Relaxed structures: P42/mnm RuO2(100) on Cmcm ZrSi2(010)

6 cells of RuO2(100) on 6 of ZrSi2(010), with [01-2] along [100]; the film is strained by +1.1% and −4.0% in the plane and +2.0% along its normal. The learned potential PET-MAD placed the film on the substrate, for up to three pairs of terminations. DFT then relaxed up to 6 Å on each side of the interface, with the rest of the substrate held and the rest of the film rigid, and the same atoms of each slab alone.

The interface (72 O, 36 Ru, 48 Si and 24 Zr atoms), relaxed in r2SCAN+rVV10:
180
Lattice="0 7.3641 0 -10.9909 0 0 0 0 40.32" pbc="T T F"
Si -8.241 0.001 6.568
Si -4.578 0.001 6.568
Si -0.914 0.001 6.568
Si -10.08 1.836 6.567
Si -6.416 1.836 6.567
Si -2.753 1.836 6.567
Si -8.241 3.683 6.568
Si -4.578 3.683 6.568
Si -0.914 3.683 6.568
Si -10.08 5.518 6.567
Si -6.416 5.518 6.567
Si -2.753 5.518 6.567
Zr -8.245 1.838 8.741
Zr -4.581 1.838 8.741
Zr -0.917 1.838 8.741
Zr -8.245 5.52 8.741
Zr -4.581 5.52 8.741
Zr -0.917 5.52 8.741
Si -10.076 3.68 9.483
Si -6.413 3.68 9.483
Si -2.749 3.68 9.483
Si -10.076 7.362 9.483
Si -6.413 7.362 9.483
Si -2.749 7.362 9.483
Si -8.243 0 11.042
Si -4.58 0 11.042
Si -0.916 0 11.042
Si -8.243 3.682 11.042
Si -4.58 3.682 11.042
Si -0.916 3.682 11.042
Zr -10.075 1.841 11.836
Zr -6.411 1.841 11.836
Zr -2.748 1.841 11.836
Zr -10.075 5.523 11.836
Zr -6.411 5.523 11.836
Zr -2.748 5.523 11.836
Si -10.075 0 13.973
Si -6.411 0 13.973
Si -2.748 0 13.973
Si -8.243 1.841 13.975
Si -4.58 1.841 13.975
Si -0.916 1.841 13.975
Si -10.075 3.682 13.973
Si -6.411 3.682 13.973
Si -2.748 3.682 13.973
Si -8.243 5.523 13.975
Si -4.58 5.523 13.975
Si -0.916 5.523 13.975
Zr -8.266 3.729 16.086
Zr -4.55 3.708 16.097
Zr -0.915 3.69 16.118
Zr -8.233 7.277 16.111
Zr -4.602 7.349 16.099
Zr -0.897 7.311 16.198
Si -10.084 1.833 16.726
Si -6.448 1.888 16.759
Si -2.717 1.793 16.94
Si -10.067 5.481 17.238
Si -6.377 5.485 17.223
Si -2.8 5.648 17.214
Si -8.338 1.795 18.219
Si -4.638 1.855 18.297
Si -0.806 1.749 18.382
Si -0.828 6.384 18.827
Si -4.413 5.955 18.924
Zr -6.492 0.152 19.014
Zr -2.652 3.67 19.083
Si -8.647 5.841 19.086
Zr -10.153 3.599 19.502
Zr -6.558 3.721 19.595
O -1.002 4.941 19.737
O -4.605 4.514 19.876
O -1.233 7.306 20.201
O -8.387 2.666 20.566
O -2.865 2.464 20.699
Zr -3.124 0.476 21.009
Ru -0.877 1.949 20.984
O -6.882 7.203 20.963
Zr -8.898 0.574 21.099
Ru -10.563 5.834 21.123
Ru -6.543 1.814 21.336
Ru -8.552 4.513 21.36
Ru -5.092 6.416 21.351
Ru -2.826 4.284 21.607
O -6.535 3.81 21.795
O -4.902 0.977 22.118
O -1.094 3.585 22.133
O -10.421 1.286 22.157
O -3.18 6.105 22.225
O -8.912 6.225 22.288
O -2.227 1.107 22.779
O -7.808 1.219 22.903
O -4.093 3.54 22.857
O -0.529 5.977 22.86
O -9.406 3.725 22.977
O -5.963 6.047 23.06
Ru -5.736 4.29 23.739
Ru -3.9 1.813 23.759
Ru -9.426 1.959 23.808
Ru -0.184 4.282 23.754
Ru -2.056 6.756 23.815
Ru -7.601 6.785 23.859
O -3.711 0.085 24.649
O -9.26 0.167 24.639
O -5.574 2.513 24.566
O -7.412 4.983 24.601
O -1.879 4.981 24.598
O -0.081 2.574 24.671
O -6.482 0.096 25.201
O -0.969 0.101 25.175
O -2.835 2.549 25.157
O -8.307 2.568 25.205
O -10.14 5.034 25.184
O -4.674 4.977 25.178
Ru -6.68 1.841 26.044
Ru -8.512 4.304 26.045
Ru -3.024 4.285 26.028
Ru -4.856 6.736 26.044
Ru -10.347 6.763 26.048
Ru -1.202 1.839 26.053
O -10.552 1.125 26.929
O -5.057 1.125 26.929
O -6.889 3.58 26.929
O -1.393 3.58 26.929
O -8.72 6.034 26.929
O -3.225 6.034 26.929
O -7.808 1.128 27.432
O -2.313 1.128 27.432
O -9.64 3.582 27.432
O -4.144 3.582 27.432
O -5.976 6.037 27.432
O -0.481 6.037 27.432
Ru -9.422 1.845 28.321
Ru -3.926 1.845 28.321
Ru -5.758 4.299 28.321
Ru -0.263 4.299 28.321
Ru -7.59 6.754 28.321
Ru -2.095 6.754 28.321
O -9.217 0.107 29.19
O -3.722 0.107 29.19
O -5.553 2.561 29.19
O -0.058 2.561 29.19
O -7.385 5.016 29.19
O -1.89 5.016 29.19
O -6.469 0.107 29.734
O -0.973 0.107 29.734
O -8.3 2.562 29.734
O -2.805 2.562 29.734
O -10.132 5.016 29.734
O -4.637 5.016 29.734
Ru -6.666 1.853 30.608
Ru -1.171 1.853 30.608
Ru -8.498 4.307 30.608
Ru -3.003 4.307 30.608
Ru -10.33 6.762 30.608
Ru -4.835 6.762 30.608
O -10.524 1.142 31.475
O -5.029 1.142 31.475
O -6.861 3.597 31.475
O -1.365 3.597 31.475
O -8.693 6.052 31.475
O -3.197 6.052 31.475
O -7.756 1.153 32.05
O -2.26 1.153 32.05
O -9.588 3.607 32.05
O -4.092 3.607 32.05
O -5.924 6.062 32.05
O -0.429 6.062 32.05
Ru -9.476 1.805 32.89
Ru -3.981 1.805 32.89
Ru -5.813 4.26 32.89
Ru -0.317 4.26 32.89
Ru -7.645 6.715 32.89
Ru -2.149 6.715 32.89
O -9.036 0.226 33.825
O -3.541 0.226 33.825
O -10.868 2.681 33.825
O -5.372 2.681 33.825
O -7.204 5.136 33.825
O -1.709 5.136 33.825

The strained slab of P42/mnm RuO2(100) alone (72 O and 36 Ru atoms), relaxed in r2SCAN+rVV10:
108
Lattice="0 7.3641 0 -10.9909 0 0 0 0 26.88" pbc="T T F"
O -6.257 0.288 6.786
O -0.762 0.288 6.786
O -8.089 2.743 6.786
O -2.593 2.742 6.786
O -9.921 5.197 6.786
O -4.425 5.197 6.786
Ru -6.717 1.849 7.742
Ru -1.221 1.849 7.742
Ru -8.549 4.304 7.742
Ru -3.053 4.304 7.742
Ru -10.38 6.759 7.742
Ru -4.885 6.759 7.742
O -10.482 1.192 8.575
O -4.987 1.192 8.575
O -6.819 3.647 8.575
O -1.323 3.647 8.575
O -8.65 6.101 8.575
O -3.155 6.101 8.575
O -7.761 1.185 9.157
O -2.266 1.185 9.157
O -9.593 3.64 9.157
O -4.098 3.64 9.157
O -5.929 6.094 9.157
O -0.434 6.094 9.157
Ru -9.401 1.895 10.02
Ru -3.905 1.895 10.02
Ru -5.737 4.349 10.02
Ru -0.242 4.349 10.02
Ru -7.569 6.804 10.02
Ru -2.074 6.804 10.02
O -9.212 0.144 10.888
O -3.717 0.144 10.888
O -5.549 2.599 10.888
O -0.053 2.599 10.888
O -7.38 5.054 10.888
O -1.885 5.054 10.888
O -6.469 0.144 11.435
O -0.973 0.144 11.434
O -8.301 2.599 11.435
O -2.805 2.599 11.434
O -10.132 5.053 11.434
O -4.637 5.053 11.435
Ru -6.674 1.883 12.308
Ru -1.178 1.883 12.308
Ru -8.505 4.338 12.308
Ru -3.01 4.338 12.308
Ru -10.337 6.792 12.308
Ru -4.842 6.792 12.308
O -10.537 1.165 13.186
O -5.042 1.165 13.186
O -6.874 3.62 13.186
O -1.379 3.62 13.186
O -8.706 6.075 13.186
O -3.21 6.075 13.186
O -7.794 1.168 13.689
O -2.298 1.168 13.689
O -9.625 3.622 13.689
O -4.13 3.622 13.689
O -5.962 6.077 13.689
O -0.466 6.077 13.689
Ru -9.407 1.885 14.578
Ru -3.912 1.885 14.578
Ru -5.743 4.339 14.578
Ru -0.248 4.339 14.578
Ru -7.575 6.794 14.578
Ru -2.08 6.794 14.578
O -9.202 0.147 15.447
O -3.707 0.147 15.447
O -5.539 2.601 15.447
O -0.043 2.601 15.447
O -7.37 5.056 15.447
O -1.875 5.056 15.447
O -6.454 0.147 15.991
O -0.959 0.147 15.991
O -8.286 2.602 15.991
O -2.79 2.602 15.991
O -10.118 5.057 15.991
O -4.622 5.057 15.991
Ru -6.652 1.893 16.865
Ru -1.156 1.893 16.865
Ru -8.483 4.347 16.865
Ru -2.988 4.347 16.865
Ru -10.315 6.802 16.865
Ru -4.82 6.802 16.865
O -10.51 1.182 17.732
O -5.014 1.182 17.732
O -6.846 3.637 17.732
O -1.351 3.637 17.732
O -8.678 6.092 17.732
O -3.182 6.092 17.732
O -7.741 1.193 18.308
O -2.246 1.193 18.308
O -9.573 3.647 18.308
O -4.078 3.647 18.308
O -5.909 6.102 18.308
O -0.414 6.102 18.308
Ru -9.462 1.845 19.147
Ru -3.966 1.845 19.147
Ru -5.798 4.3 19.147
Ru -0.303 4.3 19.147
Ru -7.63 6.755 19.147
Ru -2.134 6.755 19.147
O -9.021 0.266 20.082
O -3.526 0.266 20.082
O -10.853 2.721 20.082
O -5.358 2.721 20.082
O -7.189 5.176 20.082
O -1.694 5.176 20.082

The interface (72 O, 36 Ru, 48 Si and 24 Zr atoms), relaxed in r2SCAN+rVV10:
180
Lattice="0 7.3641 0 -10.9909 0 0 0 0 40.32" pbc="T T F"
Si -8.246 1.839 6.518
Si -4.582 1.839 6.518
Si -0.919 1.839 6.518
Si -8.246 5.521 6.518
Si -4.582 5.521 6.518
Si -0.919 5.521 6.518
Zr -10.078 3.681 7.106
Zr -6.414 3.681 7.106
Zr -2.751 3.681 7.106
Zr -10.078 7.363 7.106
Zr -6.414 7.363 7.106
Zr -2.751 7.363 7.106
Si -8.245 0.001 9.224
Si -4.581 0.001 9.224
Si -0.918 0.001 9.224
Si -10.075 1.842 9.221
Si -6.412 1.842 9.221
Si -2.748 1.842 9.221
Si -8.245 3.683 9.224
Si -4.581 3.683 9.224
Si -0.918 3.683 9.224
Si -10.075 5.524 9.221
Si -6.412 5.524 9.221
Si -2.748 5.524 9.221
Zr -8.243 1.841 11.372
Zr -4.58 1.841 11.372
Zr -0.916 1.841 11.372
Zr -8.243 5.523 11.372
Zr -4.58 5.523 11.372
Zr -0.916 5.523 11.372
Si -10.075 0 12.166
Si -6.411 0 12.166
Si -2.748 0 12.166
Si -10.075 3.682 12.166
Si -6.411 3.682 12.166
Si -2.748 3.682 12.166
Si -8.243 0 13.707
Si -4.58 0 13.707
Si -0.916 0 13.707
Si -8.243 3.682 13.707
Si -4.58 3.682 13.707
Si -0.916 3.682 13.707
Zr -10.075 1.841 14.502
Zr -6.411 1.841 14.502
Zr -2.748 1.841 14.502
Zr -10.075 5.523 14.502
Zr -6.411 5.523 14.502
Zr -2.748 5.523 14.502
Si -10.064 0.028 16.643
Si -2.703 0.025 16.647
Si -4.592 5.458 16.631
Si -0.901 5.553 16.65
Si -8.266 1.829 16.694
Si -4.571 1.844 16.702
Si -0.932 1.874 16.664
Si -10.076 3.666 16.656
Si -6.388 3.681 16.723
Si -2.779 3.659 16.678
Si -8.251 5.534 16.695
Si -6.455 7.33 16.707
Zr -4.524 7.219 18.674
Zr -0.847 0.122 18.789
Zr -8.274 3.67 18.801
Zr -0.966 3.663 18.773
Zr -8.338 7.352 18.862
Zr -4.452 3.765 18.98
Si -10.174 5.528 19.385
Si -2.602 5.596 19.397
Si -6.276 1.629 19.491
O -3.25 2.45 20.152
O -5.297 5.616 20.283
Si -10.209 2.105 20.523
O -7.218 0.693 20.637
Si -6.747 4.92 20.582
O -1.66 0.678 20.671
O -8.925 3.109 20.77
O -10.831 5.471 20.927
Si -3.257 0.974 21.154
Ru -1.396 2.676 21.245
Ru -5.33 0.134 21.405
Ru -10.745 0.068 21.502
Ru -7.055 2.619 21.453
Ru -8.934 5.095 21.483
Ru -3.125 4.902 21.604
O -10.726 2.028 22.232
O -7.037 4.52 22.207
O -3.494 6.849 22.194
O -5.425 1.914 22.325
O -9.043 6.863 22.329
O -1.554 4.313 22.355
O -2.826 1.821 22.598
O -4.505 4.395 22.908
O -8.078 1.955 23.022
O -6.32 6.819 22.985
O -9.849 4.43 23.091
O -0.811 6.851 23.05
Ru -7.953 0.171 23.802
Ru -4.336 2.611 23.777
Ru -2.441 0.18 23.871
Ru -9.702 2.675 23.887
Ru -6.051 5.139 23.89
Ru -0.56 5.098 23.876
O -9.597 0.896 24.677
O -4.104 0.881 24.673
O -0.39 3.337 24.707
O -5.908 3.359 24.69
O -7.739 5.791 24.695
O -2.232 5.804 24.71
O -6.847 0.88 25.224
O -1.344 0.905 25.242
O -3.175 3.335 25.157
O -8.645 3.346 25.281
O -10.483 5.816 25.266
O -4.976 5.81 25.266
Ru -10.697 0.189 26.108
Ru -5.205 0.184 26.112
Ru -7.027 2.626 26.111
Ru -1.551 2.635 26.095
Ru -8.853 5.096 26.124
Ru -3.363 5.077 26.1
O -10.899 1.918 26.992
O -5.404 1.918 26.992
O -7.235 4.372 26.992
O -1.74 4.372 26.992
O -9.067 6.827 26.992
O -3.572 6.827 26.992
O -8.155 1.92 27.496
O -2.66 1.92 27.496
O -9.987 4.375 27.496
O -4.491 4.375 27.496
O -6.323 6.83 27.496
O -0.828 6.83 27.496
Ru -7.937 0.182 28.385
Ru -2.441 0.182 28.385
Ru -9.769 2.637 28.385
Ru -4.273 2.637 28.385
Ru -6.105 5.092 28.385
Ru -0.61 5.092 28.385
O -9.564 0.899 29.253
O -4.068 0.899 29.253
O -5.9 3.354 29.253
O -0.405 3.354 29.253
O -7.732 5.808 29.253
O -2.236 5.808 29.253
O -6.816 0.9 29.798
O -1.32 0.9 29.798
O -8.647 3.354 29.798
O -3.152 3.354 29.798
O -10.479 5.809 29.798
O -4.984 5.809 29.798
Ru -10.677 0.19 30.671
Ru -5.181 0.19 30.671
Ru -7.013 2.645 30.671
Ru -1.518 2.645 30.671
Ru -8.845 5.1 30.671
Ru -3.349 5.1 30.671
O -10.871 1.935 31.539
O -5.376 1.935 31.539
O -7.208 4.389 31.539
O -1.712 4.389 31.539
O -9.039 6.844 31.539
O -3.544 6.844 31.539
O -8.103 1.945 32.114
O -2.607 1.945 32.114
O -9.934 4.4 32.114
O -4.439 4.4 32.114
O -6.271 6.854 32.114
O -0.776 6.854 32.114
Ru -7.991 0.143 32.953
Ru -2.496 0.143 32.953
Ru -9.823 2.598 32.953
Ru -4.328 2.598 32.953
Ru -6.16 5.052 32.953
Ru -0.664 5.052 32.953
O -9.383 1.019 33.889
O -3.887 1.019 33.889
O -5.719 3.473 33.889
O -0.224 3.473 33.889
O -7.551 5.928 33.889
O -2.055 5.928 33.889

The interface (72 O, 36 Ru, 48 Si and 24 Zr atoms), relaxed in r2SCAN+rVV10:
180
Lattice="0 7.3641 0 -10.9909 0 0 0 0 40.32" pbc="T T F"
Zr -8.247 3.681 6.71
Zr -4.583 3.681 6.71
Zr -0.92 3.681 6.71
Zr -8.247 7.363 6.71
Zr -4.583 7.363 6.71
Zr -0.92 7.363 6.71
Si -10.077 1.838 7.048
Si -6.413 1.838 7.048
Si -2.75 1.838 7.048
Si -10.077 5.52 7.048
Si -6.413 5.52 7.048
Si -2.75 5.52 7.048
Si -8.244 1.84 8.735
Si -4.581 1.84 8.735
Si -0.917 1.84 8.735
Si -8.244 5.522 8.735
Si -4.581 5.522 8.735
Si -0.917 5.522 8.735
Zr -10.076 3.68 9.643
Zr -6.413 3.68 9.643
Zr -2.749 3.68 9.643
Zr -10.076 7.362 9.643
Zr -6.413 7.362 9.643
Zr -2.749 7.362 9.643
Si -8.243 0 11.756
Si -4.58 0 11.756
Si -0.916 0 11.756
Si -10.075 1.841 11.755
Si -6.411 1.841 11.755
Si -2.748 1.841 11.755
Si -8.243 3.682 11.756
Si -4.58 3.682 11.756
Si -0.916 3.682 11.756
Si -10.075 5.523 11.755
Si -6.411 5.523 11.755
Si -2.748 5.523 11.755
Zr -8.243 1.841 13.893
Zr -4.58 1.841 13.893
Zr -0.916 1.841 13.893
Zr -8.243 5.523 13.893
Zr -4.58 5.523 13.893
Zr -0.916 5.523 13.893
Si -10.075 0 14.688
Si -6.411 0 14.688
Si -2.748 0 14.688
Si -10.075 3.682 14.688
Si -6.411 3.682 14.688
Si -2.748 3.682 14.688
Si -8.237 0.006 16.222
Si -0.936 0.001 16.231
Si -8.246 3.685 16.215
Si -4.558 3.709 16.231
Si -0.927 3.699 16.228
Si -4.571 7.346 16.228
Zr -10.075 1.843 16.983
Zr -2.767 1.847 17.045
Zr -6.395 1.852 16.97
Zr -10.073 5.538 17.016
Zr -6.42 5.509 17.075
Zr -2.738 5.538 17.217
Si -6.485 0.049 19.018
Si -9.959 0.1 19.11
Si -8.164 1.806 19.1
Si -10.02 3.547 19.067
Si -6.551 3.623 19.144
Si -3.15 0.16 19.229
Si -0.913 1.718 19.233
Si -2.565 3.604 19.205
Si -0.731 5.247 19.166
Si -4.693 5.54 19.202
Si -8.308 5.591 19.15
Si -4.737 1.929 19.422
O -1.913 0.619 20.303
O -7.399 0.778 20.375
O -3.746 3.047 20.358
O -9.382 3.304 20.585
O -5.483 5.64 20.662
O -0.23 5.66 20.665
Ru -5.414 0.275 21.174
Ru -0.005 0.249 21.295
Ru -7.374 2.77 21.275
Ru -1.801 2.659 21.35
Ru -3.647 5.064 21.393
Ru -9.216 5.246 21.371
O -5.686 2.068 22.048
O -0.123 2.019 22.133
O -7.546 4.532 22.108
O -3.765 6.899 22.056
O -9.315 7.004 22.126
O -1.972 4.417 22.163
O -2.94 1.976 22.745
O -6.569 6.982 22.716
O -8.424 2.056 22.791
O -4.8 4.447 22.768
O -10.256 4.478 22.848
O -1.084 6.914 22.811
Ru -6.441 5.192 23.549
Ru -2.764 0.236 23.585
Ru -8.23 0.297 23.584
Ru -10.084 2.713 23.61
Ru -4.623 2.692 23.566
Ru -0.923 5.156 23.622
O -4.427 0.946 24.431
O -6.26 3.423 24.427
O -8.065 5.894 24.442
O -9.88 0.961 24.469
O -0.741 3.407 24.479
O -2.589 5.864 24.459
O -7.145 0.973 25.006
O -1.67 0.96 24.996
O -8.985 3.426 25.017
O -3.508 3.403 24.976
O -10.819 5.881 25.014
O -5.332 5.872 24.981
Ru -5.526 0.25 25.869
Ru -0.028 0.256 25.865
Ru -7.353 2.714 25.87
Ru -1.873 2.699 25.864
Ru -9.182 5.17 25.866
Ru -3.703 5.151 25.861
O -5.731 1.99 26.748
O -0.236 1.99 26.748
O -7.563 4.445 26.748
O -2.068 4.445 26.748
O -9.395 6.899 26.748
O -3.899 6.899 26.748
O -8.482 1.993 27.251
O -2.987 1.993 27.251
O -10.314 4.447 27.251
O -4.819 4.447 27.251
O -6.651 6.902 27.251
O -1.155 6.902 27.251
Ru -8.264 0.255 28.14
Ru -2.769 0.255 28.14
Ru -10.096 2.709 28.14
Ru -4.601 2.709 28.14
Ru -6.433 5.164 28.14
Ru -0.937 5.164 28.14
O -9.891 0.972 29.009
O -4.396 0.972 29.009
O -6.228 3.426 29.009
O -0.732 3.426 29.009
O -8.059 5.881 29.009
O -2.564 5.881 29.009
O -7.143 0.972 29.553
O -1.648 0.972 29.553
O -8.975 3.427 29.553
O -3.479 3.427 29.553
O -10.807 5.881 29.553
O -5.311 5.881 29.553
Ru -5.509 0.263 30.427
Ru -0.013 0.263 30.427
Ru -7.341 2.718 30.427
Ru -1.845 2.718 30.427
Ru -9.172 5.172 30.427
Ru -3.677 5.172 30.427
O -5.703 2.007 31.294
O -0.208 2.007 31.294
O -7.535 4.462 31.294
O -2.04 4.462 31.294
O -9.367 6.917 31.294
O -3.872 6.917 31.294
O -8.43 2.018 31.87
O -2.935 2.018 31.87
O -10.262 4.472 31.87
O -4.767 4.472 31.87
O -6.598 6.927 31.87
O -1.103 6.927 31.87
Ru -8.319 0.216 32.709
Ru -2.824 0.216 32.709
Ru -10.151 2.67 32.709
Ru -4.655 2.67 32.709
Ru -6.487 5.125 32.709
Ru -0.992 5.125 32.709
O -9.71 1.091 33.645
O -4.215 1.091 33.645
O -6.047 3.546 33.645
O -0.551 3.546 33.645
O -7.879 6.001 33.645
O -2.383 6.001 33.645
